Relaxed point defects in SiNAlC (P3m1)

Each is one defect in a periodic cell, named by the atoms that it adds and removes. Nearby atoms may have rearranged, and its site needn't be the most stable one. Unless it was free, the lattice is the bulk crystal's, which may come from another functional.

Si in place of one N atom (Al16C16N15Si17, charge +3), loosely relaxed in r2SCAN:
64
Lattice="7.7271 2.6767 -5.0218 -1.5454 8.0302 -5.0218 7.7271 2.6767 5.0218" pbc="T T T"
N 7.755 9.798 -8.277
N 4.643 9.878 -8.211
Al 6.19 8.971 -7.592
C 4.642 6.245 -5.569
C 3.136 8.918 -5.593
C 6.2 8.905 -5.607
C 9.286 8.89 -5.601
C 10.855 11.61 -5.6
C 7.734 6.127 -5.453
Si 7.741 9.76 -5.063
Si 4.61 4.497 -4.992
Si 3.096 7.137 -5.023
Si 6.14 7.147 -4.992
Si 9.302 7.119 -4.993
Si 4.659 9.78 -5.013
Si 10.823 9.816 -5.034
Si 12.398 12.478 -4.99
Si 7.492 4.6 -3.963
N 10.848 4.45 -3.256
N 7.74 9.738 -3.279
N 1.528 4.461 -3.206
N 4.514 4.479 -3.197
N 3.081 7.147 -3.226
N 9.224 7.103 -3.192
N 6.107 7.24 -3.198
N 12.312 7.166 -3.194
N 4.631 9.832 -3.206
N 10.807 9.823 -3.226
N 13.862 9.847 -3.193
Al 9.346 3.529 -2.633
Al 3.028 3.557 -2.551
Al 1.567 6.249 -2.577
Al 10.782 6.218 -2.568
Al 4.602 6.269 -2.557
Al 3.101 8.907 -2.576
Al 9.291 8.913 -2.562
Al 10.836 11.591 -2.562
Al 12.329 8.944 -2.534
Al 6.164 8.986 -2.55
Al 5.919 3.55 -2.413
Al 7.614 6.487 -2.415
Si 0.183 1.675 -1.092
C 1.725 0.79 -0.81
C 3.095 3.553 -0.554
C 9.288 3.562 -0.56
C 4.642 6.246 -0.557
C 10.844 6.243 -0.583
C 6.2 8.93 -0.554
C 9.302 8.89 -0.571
C 6.179 3.572 -0.468
C 7.725 6.251 -0.472
C 14.014 6.301 -0.427
Si 7.748 4.453 -0.076
Si 3.14 1.764 -0.043
Si 4.601 4.488 0.025
Si 10.873 4.48 -0.041
Si 9.313 7.139 0.008
Si 6.146 7.158 0.027
Si 7.771 9.785 -0.043
N 10.892 4.493 1.743
N 7.755 4.448 2.038
Al 9.481 3.451 2.244
Al 6.076 3.553 2.34
Al 7.69 6.352 2.359

Si in place of one N atom (Al16C16N15Si17, charge +5), loosely relaxed in r2SCAN:
64
Lattice="7.7271 2.6767 -5.0218 -1.5454 8.0302 -5.0218 7.7271 2.6767 5.0218" pbc="T T T"
N 4.587 9.826 -8.306
N 7.707 9.966 -8.244
Al 6.128 8.953 -7.605
Al 8.999 10.863 -6.649
C 9.206 9.021 -5.697
C 10.699 11.611 -5.698
C 4.59 6.276 -5.621
C 7.68 6.298 -5.622
C 6.137 8.938 -5.618
C 3.065 8.952 -5.583
Si 7.625 4.522 -5.378
Si 3.061 7.158 -5.068
Si 6.111 7.166 -5.059
Si 9.236 7.184 -5.087
Si 4.629 9.855 -5.088
Si 12.306 12.505 -5.088
Si 10.821 9.815 -5.024
Si 7.605 9.799 -4.946
Si 8.989 3.733 -3.357
N 1.51 4.394 -3.283
N 4.607 4.496 -3.256
N 12.314 7.14 -3.253
N 6.141 7.15 -3.256
N 9.241 7.179 -3.283
N 4.679 9.882 -3.284
N 13.884 9.86 -3.253
N 10.678 4.405 -3.222
N 3.032 7.175 -3.233
N 7.703 9.813 -3.185
N 10.782 9.838 -3.249
Al 1.552 6.11 -2.772
Al 3.214 8.989 -2.77
Al 6.033 3.517 -2.568
Al 3.073 3.59 -2.577
Al 4.613 6.263 -2.575
Al 10.767 6.277 -2.583
Al 7.7 6.406 -2.568
Al 6.157 8.933 -2.578
Al 9.264 8.948 -2.569
Al 12.335 8.94 -2.603
Al 10.793 11.598 -2.57
C 3.051 3.612 -0.588
C 6.151 3.601 -0.614
C 4.601 6.269 -0.586
C 7.686 6.26 -0.615
C 10.785 6.281 -0.595
C 13.841 6.265 -0.599
C 6.125 8.94 -0.589
C 9.236 8.934 -0.559
C 1.498 0.922 -0.48
C 9.241 3.589 -0.489
Si 3.106 1.847 -0.093
Si 7.682 4.49 -0.058
Si 9.236 7.126 -0.065
Si 7.682 9.774 -0.094
Si 4.602 4.497 -0.031
Si 6.136 7.154 -0.031
Si 12.306 7.191 -0.038
Si 10.772 4.578 0.076
N 7.69 4.484 1.777
N 10.809 4.487 1.837
Al 6.137 3.612 2.383
Al 9.234 3.593 2.37
Al 7.669 6.265 2.383

Si in place of one N atom (Al16C16N15Si17, charge -1), loosely relaxed in r2SCAN:
64
Lattice="7.7271 2.6767 -5.0218 -1.5454 8.0302 -5.0218 7.7271 2.6767 5.0218" pbc="T T T"
N 4.569 9.752 -8.278
Al 6.183 8.982 -7.629
C 7.722 6.304 -5.723
C 4.646 6.242 -5.595
C 3.107 8.906 -5.612
C 6.187 8.949 -5.628
C 9.287 8.924 -5.618
C 10.826 11.589 -5.618
Si 7.725 4.465 -5.277
Si 9.252 7.141 -5.056
Si 6.195 7.157 -5.067
Si 10.824 9.813 -5.056
Si 12.352 12.511 -5.056
Si 3.108 7.131 -5.038
Si 4.639 9.801 -5.03
Si 7.74 9.796 -5.031
N 4.532 4.437 -3.256
N 0.086 7.055 -3.253
N 6.153 7.243 -3.257
N 9.296 7.231 -3.256
N 10.819 9.816 -3.25
N 1.559 4.445 -3.242
N 3.122 7.123 -3.235
N 12.31 7.169 -3.231
N 4.659 9.814 -3.242
N 7.734 9.792 -3.236
N 13.858 9.849 -3.231
Si 7.741 4.455 -3.144
Al 3.044 3.551 -2.568
Al 1.6 6.196 -2.586
Al 4.69 6.217 -2.614
Al 10.77 6.218 -2.607
Al 3.163 8.904 -2.586
Al 12.348 8.934 -2.569
Al 6.176 8.975 -2.568
Al 9.299 8.961 -2.583
Al 10.799 11.56 -2.583
Al 5.946 3.441 -2.469
Al 9.526 3.425 -2.46
Al 7.722 6.517 -2.469
C 1.597 0.865 -0.704
C 13.858 6.225 -0.701
C 3.075 3.559 -0.568
C 4.645 6.244 -0.599
C 10.799 6.232 -0.606
C 6.184 8.945 -0.569
C 9.297 8.921 -0.591
C 6.119 3.547 -0.493
C 9.322 3.543 -0.487
C 7.717 6.313 -0.493
Si 7.718 4.468 -0.085
Si 3.096 1.762 -0.034
Si 4.602 4.47 0.005
Si 10.843 4.463 -0.009
Si 9.287 7.147 -0.008
Si 12.355 7.12 -0.045
Si 6.16 7.167 0.006
Si 7.752 9.824 -0.033
N 3.207 1.755 1.768
N 7.712 4.472 1.752
N 10.843 4.47 1.785
Al 9.28 3.567 2.348
Al 6.139 3.578 2.353
Al 7.701 6.281 2.353

Si in place of one N atom (Al16C16N15Si17, charge +2, atomic moments summing to 0.5 μB), loosely relaxed in r2SCAN:
64
Lattice="7.7271 2.6767 -5.0218 -1.5454 8.0302 -5.0218 7.7271 2.6767 5.0218" pbc="T T T"
N 7.749 9.763 -8.285
N 4.563 9.687 -8.21
Al 6.173 8.909 -7.596
C 7.761 6.346 -5.753
Si 7.938 4.556 -5.609
C 4.655 6.225 -5.585
C 3.127 8.902 -5.585
C 6.188 8.918 -5.603
C 9.3 8.925 -5.626
C 10.842 11.598 -5.607
Si 6.186 7.138 -5.067
Si 9.3 7.154 -5.072
Si 7.741 9.769 -5.057
Si 4.61 4.474 -4.978
Si 3.106 7.117 -5.034
Si 4.655 9.773 -4.983
Si 10.833 9.803 -5.048
Si 12.383 12.432 -4.975
Si 7.357 4.21 -3.56
N 1.535 4.454 -3.283
N 6.165 7.146 -3.255
N 9.273 7.116 -3.265
N 7.733 9.756 -3.264
N 13.87 9.812 -3.254
N 4.496 4.432 -3.19
N 10.845 4.428 -3.25
N 3.101 7.123 -3.235
N 12.353 7.128 -3.176
N 4.651 9.799 -3.176
N 10.806 9.756 -3.244
Al 2.988 3.534 -2.575
Al 1.575 6.209 -2.601
Al 4.631 6.216 -2.572
Al 10.806 6.212 -2.588
Al 3.118 8.89 -2.572
Al 6.187 8.917 -2.568
Al 9.281 8.893 -2.597
Al 12.353 8.912 -2.56
Al 10.769 11.488 -2.562
Al 9.436 3.442 -2.533
Al 7.713 6.396 -2.542
Al 5.761 3.314 -2.314
C 1.676 0.833 -0.735
C 3.105 3.546 -0.57
C 9.288 3.549 -0.564
C 4.646 6.223 -0.575
C 7.736 6.23 -0.575
C 10.85 6.222 -0.6
C 6.194 8.913 -0.573
C 9.298 8.896 -0.604
C 6.151 3.532 -0.436
C 14.029 6.29 -0.322
Si 7.756 9.778 -0.053
Si 3.139 1.761 -0.032
Si 7.727 4.439 -0.049
Si 4.621 4.462 0.04
Si 10.854 4.456 -0.027
Si 6.166 7.129 -0.022
Si 9.307 7.125 -0.046
N 10.844 4.446 1.765
N 7.749 4.457 1.809
Al 9.334 3.505 2.306
Al 7.707 6.305 2.311
Al 6.189 3.563 2.369

Si in place of one N atom (Al16C16N15Si17, charge +4, atomic moments summing to 0.4 μB), loosely relaxed in r2SCAN:
64
Lattice="7.7271 2.6767 -5.0218 -1.5454 8.0302 -5.0218 7.7271 2.6767 5.0218" pbc="T T T"
N 4.569 9.824 -8.302
N 7.662 10.013 -8.232
Al 6.119 8.95 -7.629
Al 9.168 10.773 -6.637
C 9.222 8.999 -5.714
C 10.732 11.611 -5.712
C 4.582 6.28 -5.61
C 7.686 6.281 -5.625
C 6.128 8.925 -5.64
C 3.052 8.964 -5.546
Si 7.731 4.47 -5.205
Si 6.125 7.149 -5.064
Si 3.048 7.162 -5.063
Si 9.229 7.168 -5.094
Si 4.631 9.857 -5.091
Si 12.323 12.518 -5.09
Si 7.608 9.771 -5.004
Si 10.844 9.803 -5.005
N 1.507 4.371 -3.293
N 4.605 4.499 -3.251
N 6.129 7.153 -3.255
N 9.232 7.194 -3.282
N 7.702 9.821 -3.253
N 13.891 9.847 -3.253
N 4.695 9.898 -3.289
N 10.608 4.419 -3.206
N 12.328 7.14 -3.248
N 2.993 7.197 -3.209
N 10.779 9.84 -3.235
Al 1.486 6.103 -2.854
Al 3.185 9.049 -2.851
Si 8.865 3.793 -2.782
Al 6.057 3.532 -2.573
Al 3.069 3.577 -2.579
Al 4.593 6.271 -2.573
Al 10.764 6.289 -2.606
Al 7.692 6.381 -2.585
Al 6.165 8.943 -2.579
Al 12.34 8.938 -2.593
Al 9.241 8.959 -2.56
Al 10.773 11.612 -2.557
C 1.54 0.898 -0.693
C 9.251 3.584 -0.662
C 3.048 3.595 -0.581
C 6.142 3.593 -0.616
C 4.612 6.261 -0.583
C 7.69 6.267 -0.627
C 10.796 6.293 -0.618
C 13.868 6.272 -0.594
C 6.142 8.947 -0.582
C 9.217 8.936 -0.529
Si 3.015 1.807 -0.073
Si 7.667 4.496 -0.078
Si 9.238 7.123 -0.073
Si 7.673 9.872 -0.076
Si 4.6 4.48 -0.028
Si 10.799 4.589 0.019
Si 6.149 7.161 -0.032
Si 12.331 7.187 -0.039
N 7.708 4.475 1.718
N 10.802 4.483 1.769
Al 6.169 3.626 2.41
Al 9.241 3.59 2.364
Al 7.674 6.234 2.406

Si in place of one Al atom (Al38C39N39Si40, charge +1), relaxed in r2SCAN:
156
Lattice="10.8179 2.6767 5.0218 6.1817 5.3535 -10.0436 -1.5454 8.0302 10.0436" pbc="T T T"
Si 7.728 6.246 -7.606
C 7.727 6.246 -5.712
C 4.635 6.247 -5.614
C 10.82 6.247 -5.615
Si 6.167 7.145 -5.063
Si 9.287 7.146 -5.063
Si 4.633 4.46 -5.048
Si 12.369 7.141 -5.049
N 7.728 4.477 -3.264
N 6.196 7.129 -3.263
N 9.258 7.13 -3.263
N 4.635 4.461 -3.242
N 12.361 7.139 -3.243
N 15.453 7.138 -3.239
N 7.728 9.816 -3.241
N 10.821 9.812 -3.241
Al 3.088 3.568 -2.593
Al 6.183 3.573 -2.597
Al 4.638 6.245 -2.596
Al 7.728 6.245 -2.577
Al 10.815 6.246 -2.595
Al 13.902 6.242 -2.589
Al 6.184 8.92 -2.598
Al 9.272 8.921 -2.595
Al 12.368 8.923 -2.589
Al 15.452 8.908 -2.585
C 1.545 0.893 -0.62
C 3.088 3.561 -0.577
C 6.182 3.571 -0.593
C 4.637 6.242 -0.591
C 7.725 6.247 -0.586
C 13.908 6.248 -0.588
C 10.813 6.251 -0.593
C 6.18 8.919 -0.593
C 9.266 8.925 -0.59
C 12.36 8.925 -0.586
C 4.642 11.605 -0.577
C 7.719 11.605 -0.577
C 10.812 11.602 -0.588
C 13.904 11.601 -0.586
Si 3.074 1.776 -0.053
Si 6.18 12.51 -0.053
Si 4.637 4.458 -0.029
Si 7.726 4.462 -0.026
Si 10.813 4.464 -0.035
Si 3.092 7.138 -0.031
Si 6.179 7.136 -0.026
Si 9.27 7.141 -0.026
Si 12.36 7.139 -0.029
Si 4.64 9.815 -0.03
Si 7.72 9.815 -0.029
Si 10.813 9.816 -0.029
Si 13.902 9.818 -0.027
Si 9.272 12.491 -0.026
N 0.093 1.732 1.811
N 2.999 1.732 1.81
N 4.629 4.446 1.782
N 1.547 4.463 1.783
N 7.725 4.46 1.784
N 10.812 4.465 1.776
N 3.095 7.14 1.778
N 6.178 7.136 1.782
N 9.269 7.142 1.783
N 12.361 7.138 1.783
N 4.647 9.829 1.781
N 7.716 9.828 1.782
N 10.815 9.815 1.78
N 13.91 9.815 1.78
N 9.271 12.491 1.783
N 12.361 12.493 1.782
N 15.455 12.49 1.781
N 6.181 12.598 1.81
Al 3.08 3.579 2.436
Al 6.183 3.571 2.436
Al 9.272 3.571 2.43
Al 4.634 6.243 2.433
Al 7.725 6.246 2.431
Al 10.815 6.248 2.43
Al 1.548 6.255 2.432
Al 3.094 8.925 2.43
Al 6.18 8.918 2.435
Al 9.27 8.926 2.432
Al 12.362 8.924 2.429
Al 4.622 11.603 2.436
Al 7.74 11.602 2.435
Al 10.822 11.596 2.433
Al 13.907 11.6 2.431
Al 9.275 14.262 2.436
Al 12.357 14.277 2.429
C -0.001 3.57 4.43
C 3.092 3.569 4.429
C 6.188 3.572 4.438
C 9.282 3.572 4.446
C 1.545 6.244 4.434
C 4.637 6.244 4.436
C 7.728 6.245 4.433
C 10.821 6.237 4.445
C 3.092 8.922 4.433
C 6.182 8.921 4.435
C 9.273 8.917 4.436
C 12.364 8.92 4.433
C 4.636 11.599 4.429
C 7.728 11.598 4.428
C 10.818 11.599 4.435
C 13.912 11.602 4.435
C 12.366 14.278 4.433
Si 1.546 4.464 4.996
Si 4.642 4.463 4.996
Si 7.733 4.466 4.997
Si 10.834 4.452 4.969
Si 3.091 7.137 4.994
Si 6.182 7.136 4.996
Si 9.271 7.132 4.995
Si 12.363 7.141 4.995
Si 1.547 9.815 4.989
Si 4.636 9.809 4.994
Si 7.728 9.808 4.994
Si 10.818 9.813 4.994
Si 6.182 12.474 4.979
Si 9.276 12.49 4.995
Si 12.365 12.491 4.994
Si 13.907 15.167 4.995
N 7.745 4.462 6.807
N -0.003 7.135 6.8
N 3.09 7.14 6.806
N 6.183 7.137 6.805
N 9.281 7.123 6.805
N 1.548 9.817 6.799
N 4.637 9.818 6.803
N 7.727 9.813 6.801
N 10.818 9.814 6.802
N 9.274 12.492 6.799
N 12.365 12.491 6.802
Al -0.002 8.924 7.421
Al 7.728 11.6 7.447
Al 1.543 6.248 7.451
Al 4.636 6.246 7.452
Al 7.726 6.248 7.458
Al 10.83 6.257 7.458
Al 3.09 8.925 7.451
Al 6.181 8.922 7.455
Al 9.274 8.92 7.453
Al 10.819 11.599 7.455
C 7.721 11.601 9.45
C 3.081 8.925 9.467
C 6.173 8.925 9.459
C 9.267 8.922 9.455
C 10.816 11.6 9.458
Si 6.176 7.14 10.017
Si 9.266 7.141 10.016
Si 4.631 9.82 10.016
Si 7.722 9.817 10.014
Si 10.815 9.812 10.011
N 4.617 9.818 11.826
N 7.722 9.817 11.827
Al 9.27 8.923 12.472

N in place of one C atom (Al39C38N40Si39, charge +1), relaxed in r2SCAN:
156
Lattice="10.8179 2.6767 5.0218 6.1817 5.3535 -10.0436 -1.5454 8.0302 10.0436" pbc="T T T"
Al 7.727 6.247 -7.632
C 4.661 6.24 -5.613
N 7.728 6.247 -5.605
C 10.793 6.241 -5.614
Si 4.631 4.458 -5.041
Si 6.164 7.149 -5.038
Si 9.291 7.149 -5.038
Si 12.357 7.141 -5.046
N 7.729 4.486 -3.256
N 6.204 7.126 -3.256
N 9.253 7.127 -3.257
N 4.636 4.461 -3.237
N 12.355 7.137 -3.24
N 15.449 7.137 -3.236
N 7.729 9.816 -3.237
N 10.814 9.809 -3.239
Al 3.087 3.567 -2.583
Al 6.178 3.571 -2.584
Al 4.635 6.241 -2.585
Al 7.729 6.246 -2.553
Al 10.82 6.24 -2.584
Al 13.904 6.243 -2.587
Al 6.186 8.927 -2.586
Al 9.27 8.927 -2.585
Al 12.362 8.922 -2.586
Al 15.446 8.919 -2.598
C 1.545 0.893 -0.576
C 3.091 3.567 -0.577
C 6.184 3.571 -0.586
C 4.637 6.247 -0.587
C 7.728 6.246 -0.574
C 10.818 6.248 -0.586
C 13.911 6.247 -0.584
C 6.182 8.92 -0.587
C 9.273 8.921 -0.586
C 12.373 8.924 -0.584
C 4.637 11.6 -0.58
C 7.724 11.6 -0.579
C 10.818 11.598 -0.586
C 13.913 11.597 -0.586
Si 3.09 1.783 -0.021
Si 4.637 4.462 -0.023
Si 7.729 4.457 -0.018
Si 10.82 4.461 -0.022
Si 3.088 7.14 -0.025
Si 6.178 7.139 -0.019
Si 9.277 7.139 -0.018
Si 12.366 7.139 -0.023
Si 4.634 9.814 -0.024
Si 7.727 9.814 -0.023
Si 10.822 9.815 -0.024
Si 13.915 9.818 -0.024
Si 6.18 12.494 -0.021
Si 9.274 12.491 -0.024
N 0.006 1.781 1.808
N 3.085 1.781 1.807
N 1.546 4.465 1.787
N 4.638 4.462 1.786
N 7.729 4.462 1.787
N 10.818 4.463 1.787
N 3.092 7.139 1.783
N 6.181 7.137 1.786
N 9.273 7.138 1.787
N 12.363 7.138 1.786
N 4.638 9.814 1.786
N 7.727 9.813 1.786
N 10.821 9.814 1.783
N 13.917 9.814 1.783
N 6.181 12.5 1.806
N 9.276 12.49 1.786
N 12.366 12.491 1.783
N 15.46 12.486 1.783
Al 3.091 3.578 2.424
Al 6.185 3.571 2.435
Al 9.274 3.569 2.437
Al 4.635 6.248 2.435
Al 7.727 6.246 2.438
Al 10.818 6.246 2.439
Al 1.546 6.252 2.434
Al 3.09 8.922 2.435
Al 6.182 8.92 2.435
Al 9.276 8.922 2.434
Al 12.365 8.922 2.434
Al 4.628 11.594 2.424
Al 7.735 11.594 2.423
Al 10.823 11.597 2.432
Al 13.91 11.6 2.436
Al 9.282 14.272 2.423
Al 12.366 14.275 2.433
C 0.018 3.552 4.43
C 3.074 3.552 4.43
C 6.178 3.569 4.437
C 9.274 3.571 4.444
C 1.547 6.245 4.438
C 4.633 6.239 4.438
C 7.725 6.247 4.439
C 10.816 6.245 4.445
C 3.096 8.928 4.439
C 6.181 8.926 4.437
C 9.267 8.93 4.437
C 12.361 8.923 4.437
C 4.643 11.623 4.431
C 7.719 11.624 4.429
C 10.815 11.602 4.436
C 13.906 11.602 4.438
C 12.354 14.279 4.437
Si 1.546 4.469 5.002
Si 4.635 4.456 4.999
Si 7.727 4.463 4.998
Si 10.819 4.461 5.001
Si 3.093 7.139 4.999
Si 6.18 7.136 4.998
Si 9.269 7.141 4.998
Si 12.362 7.141 4.999
Si 1.547 9.815 5
Si 4.641 9.817 4.999
Si 7.722 9.818 4.998
Si 10.815 9.817 4.998
Si 6.181 12.471 5.006
Si 9.278 12.489 5.001
Si 12.36 12.493 4.998
Si 13.905 15.168 4.998
N 7.724 4.462 6.808
N 0.001 7.138 6.809
N 3.092 7.141 6.808
N 6.18 7.139 6.806
N 9.269 7.141 6.807
N 1.547 9.815 6.809
N 4.64 9.823 6.806
N 7.724 9.822 6.804
N 10.818 9.816 6.806
N 9.274 12.492 6.805
N 12.363 12.491 6.806
Al 10.816 6.257 7.445
Al 4.636 6.246 7.455
Al 7.725 6.248 7.455
Al 1.546 6.252 7.46
Al 0 8.924 7.458
Al 3.092 8.925 7.458
Al 6.182 8.922 7.458
Al 9.273 8.926 7.455
Al 7.734 11.6 7.459
Al 10.822 11.598 7.46
C 3.09 8.925 9.465
C 6.182 8.921 9.46
C 9.277 8.916 9.458
C 7.727 11.6 9.457
C 10.82 11.599 9.462
Si 6.182 7.136 10.018
Si 9.273 7.133 10.019
Si 4.638 9.815 10.02
Si 7.729 9.811 10.019
Si 10.818 9.814 10.021
N 4.638 9.817 11.83
N 7.729 9.814 11.829
Al 9.274 8.922 12.479

Al in place of one Si atom (Al40C39N39Si38, charge -1), relaxed in r2SCAN:
156
Lattice="10.8179 2.6767 5.0218 6.1817 5.3535 -10.0436 -1.5454 8.0302 10.0436" pbc="T T T"
Al 7.717 6.253 -7.608
C 4.63 6.241 -5.595
C 7.73 6.243 -5.594
C 10.812 6.244 -5.607
Si 6.18 7.14 -5.052
Si 4.634 4.461 -5.045
Si 9.268 7.137 -5.044
Si 12.357 7.135 -5.048
N 4.637 4.458 -3.235
N 7.727 4.458 -3.233
N 6.181 7.139 -3.236
N 9.274 7.139 -3.233
N 12.361 7.137 -3.236
N 15.451 7.135 -3.237
N 7.73 9.816 -3.234
N 10.813 9.816 -3.236
Al 3.089 3.567 -2.583
Al 6.181 3.567 -2.585
Al 4.636 6.245 -2.59
Al 7.726 6.246 -2.591
Al 10.819 6.245 -2.586
Al 13.912 6.248 -2.592
Al 6.182 8.925 -2.589
Al 9.273 8.923 -2.584
Al 12.365 8.925 -2.592
Al 15.463 8.928 -2.588
C 1.628 0.847 -0.614
C 3.091 3.569 -0.584
C 6.183 3.566 -0.584
C 4.637 6.247 -0.584
C 7.727 6.247 -0.589
C 10.819 6.243 -0.585
C 13.908 6.245 -0.589
C 6.183 8.922 -0.583
C 9.277 8.917 -0.584
C 12.364 8.922 -0.587
C 4.638 11.603 -0.584
C 7.741 11.58 -0.579
C 10.826 11.594 -0.584
C 13.912 11.597 -0.585
Si 3.097 1.769 -0.032
Si 4.633 4.458 -0.026
Si 7.726 4.462 -0.025
Si 10.819 4.46 -0.015
Si 3.094 7.148 -0.024
Si 6.182 7.137 -0.025
Si 9.274 7.135 -0.025
Si 12.365 7.137 -0.026
Si 4.638 9.825 -0.025
Si 7.734 9.808 -0.022
Si 10.821 9.809 -0.023
Si 13.91 9.812 -0.023
Si 6.198 12.497 -0.032
Si 9.28 12.487 -0.024
N 3.096 1.783 1.786
N 1.546 4.467 1.785
N 4.636 4.463 1.784
N 7.723 4.465 1.777
N 10.819 4.46 1.789
N 3.095 7.142 1.786
N 6.182 7.138 1.785
N 9.269 7.138 1.777
N 12.369 7.14 1.777
N 4.638 9.816 1.785
N 7.728 9.811 1.787
N 10.819 9.811 1.787
N 13.907 9.817 1.788
N 6.186 12.49 1.786
N 9.275 12.49 1.787
N 12.364 12.49 1.785
N 15.452 12.494 1.788
N -0.001 1.785 1.876
Al 3.085 3.567 2.427
Al 6.182 3.572 2.439
Al 9.265 3.565 2.449
Al 1.547 6.243 2.431
Al 4.636 6.245 2.436
Al 7.729 6.244 2.439
Al 10.819 6.253 2.449
Al 3.092 8.925 2.434
Al 6.182 8.923 2.436
Al 9.272 8.918 2.441
Al 12.365 8.919 2.441
Al 4.637 11.607 2.425
Al 7.724 11.601 2.432
Al 10.818 11.598 2.435
Al 13.91 11.601 2.438
Al 9.271 14.278 2.431
Al 12.368 14.276 2.441
C 9.189 3.523 4.407
C -0.002 3.578 4.448
C 3.081 3.568 4.437
C 6.155 3.568 4.439
C 1.548 6.247 4.436
C 4.633 6.246 4.439
C 7.726 6.246 4.437
C 10.817 6.339 4.407
C 3.091 8.924 4.435
C 6.18 8.925 4.439
C 9.26 8.942 4.441
C 12.374 8.945 4.441
C 4.636 11.601 4.436
C 7.722 11.604 4.438
C 10.813 11.599 4.436
C 13.911 11.607 4.44
C 12.35 14.258 4.441
Si 7.719 4.445 4.988
Si 1.54 4.462 4.999
Si 4.624 4.458 4.997
Al 10.817 4.461 4.991
Si 3.09 7.141 4.998
Si 6.185 7.135 4.997
Si 9.282 7.148 4.989
Si 12.351 7.15 4.989
Si 1.546 9.816 4.997
Si 4.635 9.816 4.996
Si 7.724 9.823 4.999
Si 10.815 9.817 4.997
Si 6.18 12.495 5
Si 9.269 12.491 4.997
Si 12.357 12.488 5
Si 13.893 15.173 4.989
N 7.722 4.46 6.806
N 0.002 7.133 6.8
N 3.091 7.14 6.808
N 6.181 7.139 6.807
N 9.271 7.142 6.806
N 1.551 9.817 6.799
N 4.638 9.814 6.805
N 7.725 9.818 6.809
N 10.818 9.816 6.808
N 9.271 12.491 6.807
N 12.361 12.488 6.81
Al 7.734 6.242 7.448
Al 1.545 6.247 7.464
Al 4.637 6.246 7.457
Al 10.818 6.236 7.456
Al 0.009 8.918 7.471
Al 3.091 8.925 7.463
Al 6.183 8.921 7.457
Al 9.273 8.918 7.452
Al 7.728 11.6 7.46
Al 10.816 11.598 7.458
C 3.117 8.921 9.464
C 6.19 8.921 9.458
C 9.275 8.924 9.455
C 7.727 11.599 9.46
C 10.818 11.599 9.459
Si 6.188 7.136 10.019
Si 9.274 7.14 10.02
Si 4.648 9.811 10.023
Si 7.732 9.813 10.019
Si 10.82 9.813 10.018
N 4.643 9.816 11.832
N 7.73 9.81 11.821
Al 9.274 8.927 12.483
